Relaxed structures from a DFT study of these cases:
- an O dangling bond (backed by two Hf) with added H near the interface of amorphous HfO2 on monolayer WSe2
- an O dangling bond (backed by two Hf) near the interface of amorphous HfO2 on monolayer WSe2

They can include metastable forms and reference structures, such as a clean host or a free molecule. Learned potentials proposed many of the starting structures, and made any amorphous part.

A periodic cell (H9Hf50O104Se32W16, charge -1), relaxed in r2SCAN+rVV10:
211
Lattice="13.1978 0 0 0 11.4296 0 0 0 20.1295" pbc="T T T"
Se 7.002 3.522 1.534
Se 8.672 6.413 1.531
Se 2.039 0.662 1.623
Se 5.34 0.695 1.603
Se 8.685 0.673 1.55
Se 11.979 0.678 1.594
Se 0.409 3.524 1.583
Se 3.674 3.499 1.603
Se 10.348 3.522 1.551
Se 2.04 6.401 1.594
Se 5.311 6.393 1.555
Se 11.98 6.387 1.57
Se 0.41 9.252 1.593
Se 3.67 9.292 1.611
Se 7.03 9.279 1.561
Se 10.337 9.262 1.57
W 5.362 2.606 3.248
W 8.678 2.587 3.201
W 3.679 5.425 3.234
W 7.013 5.443 3.177
W 10.319 5.434 3.207
W 5.352 8.324 3.204
W 8.673 8.312 3.215
W 11.961 8.287 3.248
W 7.033 11.176 3.231
W 10.32 11.161 3.246
W 2.036 2.567 3.278
W 11.96 2.58 3.258
W 0.396 5.431 3.251
W 2.053 8.303 3.268
W 0.402 11.143 3.288
W 3.701 11.165 3.29
Se 5.359 6.398 4.824
Se 8.654 6.388 4.847
Se 5.397 0.71 4.929
Se 8.673 0.702 4.9
Se 11.946 0.682 4.94
Se 0.39 3.542 4.937
Se 3.689 3.535 4.915
Se 10.296 3.547 4.896
Se 7.051 3.563 4.854
Se 2.037 6.386 4.906
Se 11.938 6.381 4.915
Se 0.398 9.23 4.944
Se 3.726 9.239 4.929
Se 10.307 9.248 4.91
Se 7.014 9.255 4.879
Se 2.048 0.669 4.963
H 5.787 6.701 7.05
O 5.46 3.446 7.237
H 2.754 5.628 7.273
H 8.497 6.969 7.345
H 0.361 0.308 7.588
O 3.512 6.08 7.668
O 0.112 10.805 7.725
O 0.924 2.025 7.78
O 10.933 2.465 7.877
O 6.106 6.323 7.883
O 8.399 7.682 7.992
Hf 5.932 1.729 8.082
O 3.996 0.957 8.241
O 2.837 9.355 8.156
O 7.913 1.345 8.383
O 13.057 4.958 8.531
O 1.026 7.649 8.537
Hf 12.641 3.041 8.677
Hf 4.972 4.709 8.699
O 11.917 8.604 8.899
O 5.987 11.096 8.854
O 10.658 6.348 9.024
Hf 2.39 1.888 9.083
O 3.153 3.806 9.082
Hf 2.974 7.518 9.104
Hf 0.59 9.617 9.165
Hf 10.003 8.22 9.326
O 5.002 8.5 9.345
Hf 4.044 10.471 9.26
Hf 9.868 1.993 9.455
Hf 12.732 6.629 9.544
Hf 6.822 7.475 9.479
O 8.721 3.736 9.631
O 5.741 2.91 9.695
O 9.823 11.259 9.669
O 8.099 9.168 9.829
Hf 7.754 11.204 9.795
O 2.107 11.392 9.799
O 12.025 1.355 10.158
O 6.465 5.467 10.172
O 4.042 6.015 10.207
O 0.909 2.955 10.252
O 11.288 3.623 10.392
Hf 9.922 5.146 10.606
O 1.614 6.234 10.593
O 2.262 9.024 10.596
O 8.807 7.022 10.751
O 7.985 1.419 10.981
Hf 7.204 3.384 11.018
Hf 2.376 4.37 10.973
O 13.064 10.584 10.96
O 3.24 2.13 11.091
O 13.128 8.038 11.162
O 10.484 9.019 11.208
H 10.092 1.512 11.312
O 4.284 10.76 11.334
Hf 11.129 11.264 11.306
O 11.578 6.079 11.381
O 6.39 7.834 11.576
O 7.058 10.467 11.666
Hf 12.705 2.643 11.81
Hf 1.704 10.983 11.829
Hf 5.2 6.091 11.892
Hf 8.452 8.77 12.047
O 8.81 4.34 12.108
Hf 1.714 7.729 12.123
Hf 4.376 1.29 12.435
O 0.887 4.246 12.386
O 3.751 4.687 12.392
O 3.816 7.801 12.44
O 6.234 2.041 12.488
O 0.887 1.286 12.613
O 6.317 4.522 12.556
Hf 11.695 7.676 12.62
Hf 5.277 9.37 12.579
O 11.55 1.132 12.917
O 9.38 10.726 12.861
Hf 7.595 0.544 13.079
O 1.376 9.474 13.174
O 11.749 3.713 13.306
O 2.971 0.141 13.38
O 9.742 8.092 13.504
O 0.441 7.046 13.563
O 5.601 11.279 13.585
O 8.643 2.22 13.734
O 7.158 8.938 13.696
O 11.945 9.477 13.712
Hf 7.884 4.191 13.931
O 3.672 2.48 13.995
Hf 13.191 5.035 14.101
O 7.997 6.209 14.102
O 11.421 6.213 14.127
O 5.23 6.337 14.065
Hf 10.597 2.333 14.239
Hf 4.315 4.355 14.404
Hf 1.881 1.527 14.458
O 2.723 5.584 14.619
O 4.802 9.005 14.613
Hf 10.266 10.025 14.73
O 0.657 3.104 14.818
O 6.264 3.893 15.083
O 9.622 4.256 15.143
Hf 6.646 7.535 15.065
Hf 0.344 9.404 15.09
O 7.663 11.388 15.089
Hf 9.752 6.506 15.155
Hf 3.515 7.286 15.263
O 10.166 0.627 15.365
Hf 5.624 10.744 15.537
O 1.211 11.245 15.457
O 2.079 8.597 15.784
O 10.135 8.382 15.94
O 11.511 2.575 16.101
O 13.145 5.184 16.129
O 11.907 10.319 16.052
O 7.948 6.858 16.441
O 5.21 7.126 16.417
O 2.272 2.095 16.482
O 4.237 3.971 16.522
O 6.051 1.159 16.623
O 6.688 9.374 16.579
O 12.919 8.016 16.794
O 4.007 11.079 16.803
Hf 8.31 0.787 16.906
O 8.134 2.864 16.855
Hf 0.247 3.22 16.884
Hf 6.199 3.395 17.071
O 10.213 5.858 17.088
O 2.968 6.589 17.094
Hf 11.387 0.576 17.185
Hf 10.101 3.732 17.237
O 9.576 10.623 17.304
Hf 1.942 0.163 17.414
O 0.082 1.196 17.622
Hf 1.7 8.014 17.833
Hf 10.778 8.929 17.802
Hf 12.381 6.139 17.875
O 9.967 1.722 18.008
Hf 3.217 3.13 18.078
O 11.907 4.114 18.148
O 6.45 5.144 18.057
Hf 4.752 6.496 18.235
Hf 8.164 6.435 18.316
O 1.385 9.96 18.316
Hf 5.088 0.51 18.403
O 1.425 3.795 18.355
O 7.287 0.091 18.527
Hf 7.115 9.462 18.523
O 8.877 8.36 18.625
O 5.231 2.584 18.667
O 11.768 10.536 18.728
O 3.115 1.141 18.789
O 9.012 4.577 18.911
O 0.806 6.625 18.872
O 11.3 7.43 18.924
O 6.47 7.522 18.901
O 3.614 8.104 18.94
H 12.72 10.395 18.899
O 3.637 4.982 19.144
H 4.131 8.936 19.145
H 2.713 5.298 19.218
O 5.282 10.094 19.151
H 8.484 3.977 19.454

A periodic cell (H9Hf50O104Se32W16, charge -1), relaxed in r2SCAN+rVV10:
211
Lattice="13.1978 0 0 0 11.4296 0 0 0 20.1295" pbc="T T T"
Se 8.668 0.674 1.544
Se 6.985 3.524 1.529
Se 10.334 3.524 1.545
Se 5.295 6.397 1.548
Se 8.657 6.42 1.527
Se 2.028 0.666 1.619
Se 5.328 0.697 1.602
Se 11.965 0.68 1.588
Se 0.396 3.528 1.581
Se 3.662 3.499 1.599
Se 2.025 6.404 1.589
Se 11.966 6.39 1.565
Se 0.396 9.255 1.589
Se 3.659 9.298 1.606
Se 7.015 9.282 1.555
Se 10.322 9.264 1.565
W 5.349 2.607 3.247
W 8.663 2.589 3.194
W 0.382 5.436 3.248
W 3.663 5.427 3.229
W 6.997 5.445 3.17
W 10.305 5.437 3.201
W 5.339 8.327 3.199
W 8.657 8.317 3.212
W 11.947 8.289 3.243
W 7.017 11.176 3.229
W 10.306 11.163 3.24
W 2.024 2.57 3.276
W 11.945 2.582 3.253
W 2.04 8.306 3.264
W 0.389 11.147 3.283
W 3.689 11.169 3.288
Se 7.038 3.567 4.849
Se 5.343 6.401 4.815
Se 8.639 6.39 4.841
Se 5.385 0.711 4.928
Se 8.659 0.704 4.892
Se 11.933 0.684 4.934
Se 0.375 3.545 4.932
Se 3.678 3.539 4.913
Se 10.281 3.549 4.888
Se 2.025 6.389 4.904
Se 11.923 6.384 4.91
Se 0.385 9.233 4.939
Se 3.713 9.242 4.925
Se 6.999 9.256 4.878
Se 10.292 9.251 4.905
Se 2.034 0.671 4.96
H 5.711 6.714 7.044
O 5.481 3.409 7.252
H 2.716 5.603 7.322
H 8.516 6.872 7.37
H 0.339 0.317 7.595
O 3.493 6.051 7.687
O 0.949 2.057 7.784
O 0.085 10.823 7.767
O 11.013 2.42 7.899
O 6.069 6.324 7.855
O 8.434 7.584 8.019
Hf 5.991 1.694 8.091
O 4.036 0.944 8.248
O 2.841 9.358 8.167
O 7.994 1.311 8.402
O 13.158 5.033 8.447
Hf 12.716 3.173 8.649
O 1.052 7.655 8.564
Hf 4.981 4.687 8.694
O 11.932 8.559 8.919
O 6.039 11.09 8.889
Hf 2.416 1.867 9.085
O 3.165 3.785 9.118
O 10.713 6.277 9.115
Hf 2.999 7.514 9.12
Hf 0.627 9.619 9.175
O 5.014 8.496 9.315
Hf 4.081 10.466 9.253
Hf 9.934 1.981 9.431
Hf 10.026 8.138 9.357
Hf 6.823 7.439 9.463
Hf 12.772 6.64 9.59
O 5.791 2.86 9.7
O 8.818 3.756 9.668
O 8.137 9.116 9.836
O 9.871 11.222 9.85
O 2.118 11.376 9.776
Hf 7.816 11.169 9.853
O 6.485 5.439 10.11
O 0.872 2.888 10.246
O 4.065 6.007 10.213
O 11.382 3.645 10.329
O 11.678 1.334 10.472
O 1.632 6.216 10.624
O 2.277 9.015 10.608
Hf 10 5.108 10.742
O 8.832 6.934 10.807
O 8.169 1.453 10.969
Hf 7.264 3.384 10.99
Hf 2.385 4.339 11.008
O 13.108 10.592 10.967
O 3.259 2.087 11.106
O 13.141 8.039 11.185
O 10.514 8.916 11.23
O 4.269 10.768 11.33
O 11.659 6.041 11.453
O 6.387 7.823 11.534
Hf 11.215 11.058 11.514
O 7.101 10.482 11.683
Hf 1.823 10.99 11.832
Hf 12.707 2.579 11.885
Hf 5.202 6.09 11.901
Hf 1.717 7.733 12.144
Hf 8.449 8.716 12.07
O 8.956 4.05 12.254
O 6.342 2.059 12.449
O 0.904 4.238 12.393
O 3.785 4.649 12.402
O 3.825 7.813 12.416
Hf 4.456 1.323 12.473
O 6.433 4.579 12.468
O 0.96 1.277 12.603
Hf 5.3 9.383 12.573
H 9.495 1.483 12.705
Hf 11.691 7.67 12.677
O 9.4 10.589 12.862
O 11.637 1.089 12.979
Hf 7.801 0.64 13.102
O 1.396 9.503 13.161
O 11.749 3.688 13.309
O 3.039 0.152 13.398
O 9.725 8.02 13.522
O 0.416 7.127 13.619
O 11.882 9.545 13.645
O 5.646 11.298 13.568
O 7.115 8.856 13.671
O 3.699 2.496 14.007
Hf 7.789 4.18 13.975
O 5.172 6.322 14.049
Hf 10.421 2.352 14.13
Hf 0.005 5.04 14.111
O 7.965 6.196 14.104
O 11.43 6.188 14.149
O 8.278 2.212 14.414
Hf 1.904 1.519 14.463
Hf 4.185 4.404 14.482
O 2.612 5.679 14.569
O 4.771 9.015 14.591
O 0.705 3.126 14.808
Hf 10.136 10.029 14.823
Hf 0.304 9.408 15.039
O 7.786 11.137 15.034
O 6.141 4.013 15.104
O 9.597 4.281 15.139
Hf 6.622 7.492 15.079
Hf 9.736 6.468 15.152
O 10.185 0.657 15.278
Hf 3.471 7.347 15.265
O 1.196 11.244 15.427
Hf 5.67 10.72 15.479
O 2.043 8.649 15.796
O 10.139 8.328 15.95
O 11.895 10.295 16.021
O 11.493 2.593 16.051
O 13.147 5.183 16.135
O 7.931 6.794 16.449
O 5.165 7.077 16.4
O 6.087 1.187 16.466
O 2.275 2.078 16.483
O 6.654 9.276 16.531
O 4.137 4.018 16.56
Hf 8.307 0.879 16.713
O 4.035 11.076 16.744
O 12.892 8.021 16.805
Hf 0.214 3.206 16.865
O 8.08 2.974 17.002
Hf 11.382 0.593 17.091
Hf 6.156 3.446 17.07
O 10.239 5.852 17.084
O 2.924 6.628 17.086
O 9.578 10.606 17.095
Hf 10.088 3.737 17.212
Hf 1.936 0.141 17.39
O 0.075 1.177 17.581
Hf 1.643 8.032 17.836
Hf 10.793 8.927 17.782
O 9.937 1.695 17.912
Hf 12.354 6.12 17.88
Hf 3.173 3.109 18.105
O 11.893 4.096 18.148
O 6.399 5.16 18.104
Hf 4.711 6.511 18.241
O 7.304 0.087 18.328
Hf 5.108 0.506 18.302
Hf 8.137 6.445 18.337
O 1.363 9.973 18.339
O 1.378 3.751 18.371
Hf 7.123 9.473 18.448
O 5.217 2.557 18.623
O 8.873 8.379 18.597
O 11.691 10.585 18.699
O 3.123 1.1 18.762
O 9.027 4.622 18.935
O 0.785 6.62 18.877
O 11.294 7.441 18.927
O 6.449 7.545 18.884
O 3.596 8.134 18.93
H 12.633 10.477 18.931
O 3.586 4.995 19.143
H 4.109 8.958 19.144
O 5.319 10.14 19.135
H 2.66 5.311 19.203
H 8.47 3.998 19.418

A periodic cell (H9Hf50O104Se32W16, charge -1), relaxed in r2SCAN+rVV10:
211
Lattice="13.1978 0 0 0 11.4296 0 0 0 20.1295" pbc="T T T"
Se 6.933 3.514 1.539
Se 8.604 6.406 1.536
Se 1.974 0.653 1.642
Se 5.272 0.688 1.615
Se 8.625 0.66 1.557
Se 11.92 0.669 1.613
Se 0.35 3.515 1.598
Se 3.607 3.494 1.622
Se 10.287 3.511 1.552
Se 1.981 6.389 1.613
Se 5.241 6.378 1.574
Se 11.918 6.382 1.57
Se 0.348 9.243 1.608
Se 3.6 9.273 1.63
Se 6.958 9.263 1.58
Se 10.273 9.252 1.583
W 8.614 2.577 3.199
W 6.948 5.433 3.186
W 10.254 5.427 3.205
W 5.284 8.307 3.223
W 8.609 8.301 3.225
W 6.969 11.167 3.237
W 1.975 2.558 3.298
W 5.297 2.597 3.26
W 11.895 2.573 3.268
W 0.33 5.425 3.261
W 3.616 5.413 3.259
W 1.986 8.289 3.289
W 11.896 8.276 3.258
W 0.34 11.132 3.307
W 3.637 11.151 3.303
W 10.257 11.151 3.256
Se 5.301 6.383 4.847
Se 5.337 0.697 4.935
Se 8.608 0.695 4.904
Se 0.321 3.536 4.947
Se 3.632 3.521 4.94
Se 10.224 3.544 4.889
Se 6.992 3.551 4.859
Se 1.97 6.372 4.929
Se 8.593 6.376 4.853
Se 11.868 6.369 4.921
Se 3.661 9.227 4.947
Se 6.951 9.246 4.89
Se 10.241 9.238 4.92
Se 1.989 0.656 4.978
Se 11.881 0.675 4.953
Se 0.329 9.217 4.958
H 5.827 6.736 7.08
O 5.485 3.454 7.264
H 2.8 5.628 7.307
H 8.549 6.959 7.354
H 0.434 0.353 7.523
O 1.005 2.07 7.72
O 10.989 2.677 7.68
O 3.567 6.086 7.678
O 0.198 10.846 7.654
O 6.162 6.348 7.9
O 8.47 7.685 7.987
Hf 5.989 1.747 8.127
O 4.056 0.95 8.239
O 2.872 9.402 8.173
O 7.986 1.445 8.389
O 13.177 5.022 8.492
O 1.105 7.66 8.515
Hf 12.732 3.138 8.559
Hf 5.042 4.733 8.725
O 11.989 8.634 8.887
O 10.753 6.362 9.029
O 6.088 11.203 9.031
Hf 2.443 1.889 9.061
O 3.216 3.807 9.107
Hf 3.054 7.542 9.106
Hf 0.726 9.643 9.067
Hf 9.922 2.14 9.181
Hf 10.063 8.212 9.311
O 5.057 8.55 9.297
Hf 4.136 10.496 9.294
O 9.965 11.384 9.298
Hf 6.895 7.506 9.504
O 8.775 3.844 9.567
Hf 12.808 6.676 9.556
O 5.821 2.932 9.721
O 8.167 9.208 9.815
O 2.149 11.403 9.79
Hf 7.95 11.275 9.887
O 11.922 1.404 9.951
O 0.908 2.937 10.182
O 6.541 5.492 10.187
O 4.126 6.065 10.209
O 11.305 3.639 10.281
Hf 9.961 5.203 10.629
O 1.676 6.225 10.586
O 2.315 9.019 10.596
O 8.88 7.05 10.727
O 13.102 10.579 10.832
O 8.412 1.531 11.019
Hf 7.338 3.356 11.014
Hf 2.411 4.354 10.978
Hf 11.194 11.201 10.957
O 3.223 2.131 11.096
O 13.181 8.023 11.178
O 10.617 9.007 11.213
H 9.226 10.708 11.257
O 11.652 6.043 11.395
O 4.28 10.771 11.359
O 6.399 7.864 11.543
Hf 12.681 2.637 11.694
O 7.029 10.543 11.712
Hf 1.716 10.956 11.828
Hf 5.284 6.085 11.892
Hf 8.569 8.999 12.045
O 8.903 4.302 12.139
Hf 1.774 7.718 12.129
O 6.307 1.944 12.335
Hf 4.399 1.293 12.419
O 11.165 1.25 12.398
O 0.915 4.177 12.353
O 3.81 4.676 12.369
O 6.385 4.469 12.534
O 3.862 7.788 12.481
O 0.732 1.21 12.624
Hf 11.758 7.646 12.649
Hf 5.32 9.375 12.603
Hf 7.584 0.514 13.229
O 1.425 9.454 13.161
O 2.937 0.178 13.344
O 11.796 3.647 13.258
O 9.182 10.615 13.341
O 0.497 6.98 13.535
O 9.811 8.073 13.526
O 5.553 11.298 13.646
O 7.154 8.914 13.676
O 12.063 9.37 13.831
O 8.64 2.191 13.858
O 3.679 2.47 13.991
Hf 7.884 4.182 13.954
Hf 10.622 2.281 14.133
Hf 0.025 4.997 14.076
O 8.004 6.185 14.137
O 11.451 6.155 14.131
O 5.274 6.299 14.069
Hf 4.301 4.348 14.403
Hf 1.848 1.516 14.454
O 2.725 5.583 14.581
O 4.846 9.004 14.636
O 0.636 3.075 14.812
Hf 10.364 9.895 14.82
O 10.887 0.483 14.988
O 6.248 3.819 15.084
Hf 6.657 7.543 15.053
O 7.495 0.152 15.232
O 9.618 4.255 15.161
Hf 9.776 6.474 15.159
Hf 3.549 7.29 15.236
Hf 0.412 9.328 15.188
O 1.185 11.257 15.465
Hf 5.543 10.777 15.61
O 2.256 8.691 15.797
O 11.457 2.603 16.072
O 13.139 5.129 16.096
O 10.23 8.257 16.053
O 5.221 7.134 16.418
O 12.018 10.084 16.351
O 2.257 2.089 16.477
O 4.208 4.014 16.542
O 7.952 6.924 16.458
O 0.017 7.78 16.616
O 6.615 9.434 16.662
O 5.958 1.179 16.807
O 9.556 10.696 16.833
O 8.07 2.873 16.942
Hf 0.197 3.212 16.881
O 3.949 11.103 16.871
Hf 11.415 0.576 17.01
O 2.974 6.541 17.05
Hf 8.185 0.794 17.084
Hf 6.133 3.371 17.092
O 10.163 5.837 17.132
Hf 10.07 3.725 17.223
Hf 1.885 0.142 17.425
O 0.043 1.184 17.622
Hf 12.406 6.169 17.79
Hf 1.736 7.96 17.826
O 9.937 1.644 17.896
Hf 10.598 9.033 17.892
O 6.456 5.133 18.041
Hf 3.15 3.138 18.078
O 11.882 4.128 18.117
Hf 4.723 6.421 18.202
Hf 8.137 6.423 18.308
O 1.389 9.906 18.282
O 1.36 3.777 18.367
Hf 4.972 0.542 18.521
Hf 6.922 9.407 18.618
O 7.28 0.025 18.679
O 5.142 2.628 18.736
O 8.78 8.44 18.67
O 3.025 1.159 18.829
O 11.401 7.569 18.812
O 11.384 10.734 18.822
O 8.988 4.58 18.937
O 0.794 6.585 18.869
O 6.416 7.456 18.946
O 3.619 8.007 18.973
O 3.561 4.976 19.162
H 2.644 5.314 19.234
H 4.086 8.856 19.198
O 5.141 10.102 19.23
H 12.269 10.632 19.201
H 8.428 3.991 19.459

A periodic cell (H9Hf50O104Se32W16, net moment 1 μB), relaxed in r2SCAN+rVV10:
211
Lattice="13.1978 0 0 0 11.4296 0 0 0 20.1295" pbc="T T T"
Se 6.95 3.524 1.542
Se 8.616 6.416 1.54
Se 1.994 0.666 1.639
Se 5.288 0.695 1.628
Se 8.636 0.671 1.554
Se 11.935 0.674 1.613
Se 0.364 3.526 1.596
Se 3.628 3.5 1.621
Se 10.302 3.523 1.558
Se 2.002 6.403 1.608
Se 5.258 6.387 1.583
Se 11.934 6.388 1.569
Se 0.362 9.254 1.61
Se 3.619 9.278 1.628
Se 6.976 9.271 1.583
Se 10.287 9.262 1.589
W 8.629 2.582 3.205
W 6.966 5.438 3.193
W 10.263 5.446 3.209
W 5.304 8.325 3.227
W 8.626 8.307 3.232
W 6.989 11.171 3.243
W 1.984 2.572 3.299
W 5.319 2.617 3.268
W 11.914 2.575 3.27
W 0.36 5.442 3.261
W 3.626 5.41 3.263
W 1.994 8.3 3.292
W 11.914 8.276 3.259
W 0.369 11.148 3.31
W 3.647 11.148 3.306
W 10.261 11.168 3.259
Se 5.312 6.391 4.847
Se 5.349 0.702 4.933
Se 8.622 0.705 4.915
Se 0.337 3.548 4.949
Se 3.649 3.527 4.949
Se 7.009 3.561 4.874
Se 10.243 3.555 4.891
Se 1.989 6.385 4.937
Se 8.606 6.385 4.864
Se 11.888 6.375 4.925
Se 10.26 9.249 4.922
Se 6.97 9.255 4.902
Se 2.007 0.671 4.985
Se 11.898 0.681 4.956
Se 0.342 9.229 4.963
Se 3.674 9.233 4.955
H 5.774 6.773 7.102
O 5.489 3.45 7.252
H 2.761 5.576 7.398
H 8.553 6.914 7.389
H 0.427 0.35 7.533
O 0.199 10.837 7.63
O 0.994 2.07 7.707
O 10.984 2.669 7.669
O 3.547 6.072 7.668
O 6.141 6.357 7.893
O 8.466 7.669 7.984
Hf 5.98 1.746 8.14
O 4.045 0.947 8.225
O 2.872 9.395 8.159
O 7.977 1.438 8.376
O 13.171 5.022 8.471
O 1.098 7.66 8.507
Hf 12.722 3.139 8.561
Hf 5.036 4.733 8.721
O 11.984 8.631 8.88
O 10.747 6.359 9.022
O 6.077 11.202 9.03
Hf 2.434 1.886 9.056
O 3.209 3.804 9.092
Hf 3.046 7.539 9.107
Hf 0.716 9.64 9.063
Hf 9.915 2.136 9.178
Hf 10.058 8.21 9.313
O 5.047 8.544 9.296
Hf 4.125 10.492 9.289
O 9.96 11.379 9.293
Hf 6.888 7.504 9.505
O 8.771 3.843 9.559
Hf 12.802 6.672 9.55
O 5.81 2.937 9.72
O 8.161 9.204 9.806
O 2.139 11.398 9.779
O 11.912 1.403 9.95
Hf 7.945 11.27 9.882
O 0.902 2.937 10.177
O 6.536 5.492 10.176
O 4.116 6.049 10.206
O 11.303 3.64 10.272
Hf 9.957 5.201 10.625
O 1.669 6.223 10.576
O 2.31 9.015 10.584
O 8.876 7.047 10.727
O 13.096 10.579 10.826
O 8.413 1.53 11.005
Hf 7.338 3.354 11.01
Hf 2.409 4.352 10.973
Hf 11.187 11.201 10.958
O 3.218 2.128 11.087
O 13.175 8.021 11.172
O 10.612 9.004 11.211
H 9.219 10.703 11.251
O 11.648 6.042 11.389
O 4.267 10.77 11.354
O 6.393 7.86 11.54
Hf 12.677 2.637 11.696
O 7.024 10.54 11.705
Hf 1.713 10.959 11.823
Hf 5.276 6.08 11.888
Hf 8.563 8.995 12.043
O 8.9 4.296 12.134
Hf 1.766 7.718 12.124
O 6.306 1.939 12.325
O 0.912 4.18 12.35
O 11.164 1.25 12.402
Hf 4.395 1.294 12.415
O 3.803 4.672 12.37
O 6.383 4.467 12.526
O 3.856 7.783 12.468
O 0.73 1.212 12.622
Hf 11.752 7.645 12.645
Hf 5.311 9.373 12.594
Hf 7.581 0.509 13.224
O 1.422 9.455 13.155
O 2.933 0.179 13.341
O 11.799 3.645 13.262
O 9.181 10.61 13.334
O 0.493 6.988 13.539
O 9.804 8.069 13.526
O 5.549 11.298 13.637
O 7.146 8.915 13.672
O 12.055 9.373 13.825
O 8.633 2.188 13.853
Hf 7.877 4.176 13.948
O 3.674 2.468 13.989
Hf 10.615 2.282 14.134
Hf 0.027 4.997 14.078
O 7.998 6.179 14.133
O 11.449 6.152 14.127
O 5.263 6.294 14.065
Hf 4.289 4.348 14.404
Hf 1.845 1.513 14.451
O 2.713 5.583 14.585
O 4.835 9.002 14.627
O 0.641 3.079 14.818
Hf 10.358 9.891 14.817
O 10.859 0.485 14.999
Hf 6.649 7.537 15.039
O 6.24 3.814 15.079
O 7.495 0.141 15.228
O 9.615 4.249 15.158
Hf 9.773 6.468 15.151
Hf 3.538 7.29 15.237
Hf 0.407 9.325 15.18
O 1.183 11.252 15.464
Hf 5.536 10.774 15.597
O 2.245 8.691 15.806
O 10.241 8.247 16.05
O 11.457 2.601 16.076
O 13.132 5.131 16.102
O 12.016 10.086 16.343
O 7.948 6.939 16.448
O 5.215 7.134 16.413
O 2.258 2.083 16.48
O 4.205 4.019 16.547
O 0.006 7.786 16.636
O 6.604 9.432 16.653
O 5.955 1.176 16.797
O 8.07 2.869 16.946
Hf 0.194 3.212 16.883
O 9.553 10.682 16.85
O 3.947 11.093 16.873
Hf 11.412 0.572 17.013
Hf 8.184 0.788 17.078
Hf 6.131 3.364 17.084
O 10.143 5.832 17.135
O 2.969 6.543 17.056
Hf 10.068 3.72 17.223
Hf 1.88 0.136 17.424
O 0.043 1.181 17.622
Hf 12.403 6.168 17.798
Hf 1.732 7.963 17.832
O 9.935 1.636 17.903
Hf 10.606 9.023 17.884
O 6.46 5.129 18.033
Hf 3.149 3.131 18.074
O 11.877 4.129 18.125
Hf 4.725 6.415 18.193
Hf 8.144 6.418 18.288
O 1.385 9.908 18.306
O 1.361 3.773 18.373
Hf 4.971 0.533 18.508
Hf 6.924 9.4 18.598
O 7.277 0.02 18.674
O 5.143 2.618 18.736
O 8.781 8.438 18.673
O 3.025 1.151 18.832
O 11.381 7.551 18.831
O 11.419 10.713 18.824
O 8.983 4.574 18.948
O 0.789 6.589 18.885
O 6.417 7.451 18.947
O 3.621 7.999 18.988
H 12.331 10.589 19.129
O 3.564 4.972 19.17
H 2.645 5.309 19.22
H 4.095 8.848 19.198
O 5.152 10.102 19.252
H 8.389 3.979 19.424
